Relaxed structures: F-43m GaP(110) on P-3m1 Rb2PtC2(10-10)

4 cells of GaP(110) on 3 of Rb2PtC2(10-10), with [001] along [1-210]; the film is strained by +1.3% and −1.5% in the plane and +0.4% along its normal. The learned potential PET-MAD placed the film on the substrate, for up to three pairs of terminations. DFT then relaxed up to 6 Å on each side of the interface, with the rest of the substrate held and the rest of the film rigid, and the same atoms of each slab alone.

The interface (30 C, 40 Ga, 40 P, 15 Pt and 30 Rb atoms), relaxed in r2SCAN+rVV10:
155
Lattice="0 5.3518 0 -15.5716 0 0 0 0 56" pbc="T T F"
Rb -13.937 2.676 7.068
Rb -8.747 2.676 7.068
Rb -3.556 2.676 7.068
C -13.824 5.347 8.506
C -12.558 5.347 8.489
Pt -10.598 5.344 8.47
C -8.633 5.347 8.506
C -7.368 5.347 8.489
Pt -5.407 5.344 8.47
C -3.443 5.347 8.506
C -2.177 5.347 8.489
Pt -0.216 5.344 8.47
Rb -11.834 2.674 10.068
Rb -6.643 2.674 10.068
Rb -1.453 2.674 10.068
Rb -14.159 0.001 11.547
Rb -8.969 0.001 11.547
Rb -3.778 0.001 11.547
C -13.611 2.676 13.088
C -12.341 2.676 13.088
Pt -10.381 2.676 13.088
C -8.421 2.676 13.088
C -7.151 2.676 13.088
Pt -5.191 2.676 13.088
C -3.23 2.676 13.088
C -1.96 2.676 13.088
Pt 0 2.676 13.088
Rb -11.848 0 14.633
Rb -6.658 0 14.633
Rb -1.467 0 14.633
Rb -14.104 2.676 16.178
Rb -8.914 2.676 16.178
Rb -3.723 2.676 16.178
C -13.611 0 17.723
C -12.341 0 17.723
Pt -10.381 0 17.723
C -8.421 0 17.723
C -7.151 0 17.723
Pt -5.191 0 17.723
C -3.23 0 17.723
C -1.96 0 17.723
Pt 0 0 17.723
Rb -11.848 2.676 19.268
Rb -6.658 2.676 19.268
Rb -1.467 2.676 19.268
Rb -14.104 0 20.813
Rb -8.914 0 20.813
Rb -3.723 0 20.813
C -13.611 2.676 22.358
C -12.341 2.676 22.358
Pt -10.381 2.676 22.358
C -8.421 2.676 22.358
C -7.151 2.676 22.358
Pt -5.191 2.676 22.358
C -3.23 2.676 22.358
C -1.96 2.676 22.358
Pt 0 2.676 22.358
Rb -6.67 0.008 23.916
Rb -1.474 0.007 23.907
Rb -11.856 5.35 23.902
Rb -3.767 2.73 25.446
Rb -14.143 2.66 25.455
Rb -8.916 2.69 25.464
C -8.393 0.043 27.016
C -1.933 0.02 26.981
C -7.123 0.085 27.005
Pt -5.163 0.086 27.007
C -3.203 0.052 27.004
Pt -15.544 5.344 26.991
C -13.584 5.324 26.993
C -12.313 5.314 26.967
Pt -10.351 5.343 26.985
Rb -11.951 2.618 28.556
Rb -1.713 2.681 28.59
Rb -6.762 2.811 28.677
P -8.538 4.693 31.145
P -4.643 4.681 31.13
P -12.432 4.739 31.175
P -0.747 4.727 31.166
Ga -10.466 0.441 31.792
Ga -6.585 0.398 31.812
Ga -2.714 0.419 31.806
Ga -14.381 0.466 31.79
Ga -12.426 3.541 33.229
Ga -8.528 3.529 33.222
Ga -4.646 3.527 33.217
Ga -0.758 3.538 33.226
P -14.377 2.198 33.309
P -10.477 2.186 33.304
P -6.587 2.168 33.299
P -2.702 2.177 33.303
Ga -14.376 0.827 35.241
Ga -10.479 0.826 35.242
Ga -6.588 0.822 35.245
Ga -2.7 0.824 35.244
P -12.427 4.846 35.208
P -8.534 4.839 35.203
P -4.644 4.837 35.201
P -0.752 4.844 35.207
P -14.375 2.186 37.154
P -10.482 2.186 37.154
P -6.589 2.186 37.154
P -2.696 2.186 37.154
Ga -12.429 3.518 37.154
Ga -8.536 3.518 37.154
Ga -4.643 3.518 37.154
Ga -0.75 3.518 37.154
Ga -14.375 0.842 39.084
Ga -10.482 0.842 39.084
Ga -6.589 0.842 39.084
Ga -2.696 0.842 39.084
P -12.429 4.862 39.084
P -8.536 4.862 39.084
P -4.643 4.862 39.084
P -0.75 4.862 39.084
P -14.375 2.186 41.014
P -10.482 2.186 41.014
P -6.589 2.186 41.014
P -2.696 2.186 41.014
Ga -12.429 3.518 41.014
Ga -8.536 3.518 41.014
Ga -4.643 3.518 41.014
Ga -0.75 3.518 41.014
Ga -14.375 0.842 42.944
Ga -10.482 0.842 42.944
Ga -6.589 0.842 42.944
Ga -2.696 0.842 42.944
P -12.429 4.862 42.944
P -8.536 4.862 42.944
P -4.643 4.862 42.944
P -0.75 4.862 42.944
Ga -12.428 3.503 44.848
Ga -8.535 3.503 44.848
Ga -4.642 3.503 44.848
Ga -0.749 3.503 44.848
P -14.376 2.165 44.886
P -10.483 2.165 44.886
P -6.59 2.165 44.886
P -2.697 2.165 44.886
P -12.429 4.864 46.78
P -8.537 4.864 46.78
P -4.644 4.864 46.78
P -0.751 4.864 46.78
Ga -14.374 0.844 46.869
Ga -10.481 0.844 46.869
Ga -6.589 0.844 46.869
Ga -2.696 0.844 46.869
Ga -12.433 3.143 48.337
Ga -8.541 3.143 48.337
Ga -4.648 3.143 48.337
Ga -0.755 3.143 48.337
P -14.38 2.023 48.932
P -10.487 2.023 48.932
P -6.594 2.023 48.932
P -2.701 2.023 48.932

The strained slab of F-43m GaP(110) alone (40 Ga and 40 P atoms), relaxed in r2SCAN+rVV10:
80
Lattice="0 5.3518 0 -15.5716 0 0 0 0 32" pbc="T T F"
P -12.433 4.699 7.117
P -8.541 4.699 7.118
P -4.648 4.699 7.117
P -0.755 4.699 7.117
Ga -14.379 0.467 7.711
Ga -10.487 0.466 7.712
Ga -6.594 0.466 7.712
Ga -2.701 0.467 7.71
Ga -12.428 3.52 9.18
Ga -8.535 3.52 9.179
Ga -4.642 3.521 9.179
Ga -0.749 3.52 9.179
P -14.376 2.188 9.266
P -10.483 2.188 9.266
P -6.589 2.188 9.267
P -2.698 2.188 9.267
Ga -14.374 0.828 11.2
Ga -10.481 0.829 11.2
Ga -6.588 0.829 11.2
Ga -2.695 0.829 11.2
P -12.429 4.842 11.163
P -8.535 4.843 11.161
P -4.643 4.842 11.162
P -0.75 4.841 11.162
P -14.374 2.188 13.105
P -10.481 2.188 13.105
P -6.588 2.188 13.105
P -2.695 2.188 13.105
Ga -12.428 3.52 13.105
Ga -8.535 3.52 13.105
Ga -4.642 3.52 13.105
Ga -0.749 3.52 13.105
Ga -14.374 0.844 15.035
Ga -10.481 0.844 15.035
Ga -6.588 0.844 15.035
Ga -2.696 0.844 15.035
P -12.428 4.864 15.035
P -8.535 4.864 15.035
P -4.642 4.864 15.035
P -0.749 4.864 15.035
P -14.374 2.188 16.965
P -10.481 2.188 16.965
P -6.588 2.188 16.965
P -2.695 2.188 16.965
Ga -12.428 3.52 16.965
Ga -8.535 3.52 16.965
Ga -4.642 3.52 16.965
Ga -0.749 3.52 16.965
Ga -14.374 0.844 18.895
Ga -10.481 0.844 18.895
Ga -6.588 0.844 18.895
Ga -2.696 0.844 18.895
P -12.428 4.864 18.895
P -8.535 4.864 18.895
P -4.642 4.864 18.895
P -0.749 4.864 18.895
P -14.375 2.168 20.837
P -10.482 2.168 20.837
P -6.589 2.168 20.837
P -2.696 2.168 20.837
Ga -12.427 3.505 20.799
Ga -8.534 3.505 20.799
Ga -4.641 3.505 20.799
Ga -0.748 3.505 20.799
P -12.429 4.866 22.731
P -8.536 4.866 22.731
P -4.643 4.866 22.731
P -0.75 4.866 22.731
Ga -14.374 0.846 22.82
Ga -10.481 0.846 22.82
Ga -6.588 0.846 22.82
Ga -2.695 0.846 22.82
Ga -12.433 3.146 24.288
Ga -8.54 3.146 24.288
Ga -4.647 3.146 24.288
Ga -0.754 3.146 24.288
P -14.379 2.025 24.884
P -10.486 2.025 24.884
P -6.593 2.025 24.884
P -2.701 2.025 24.884
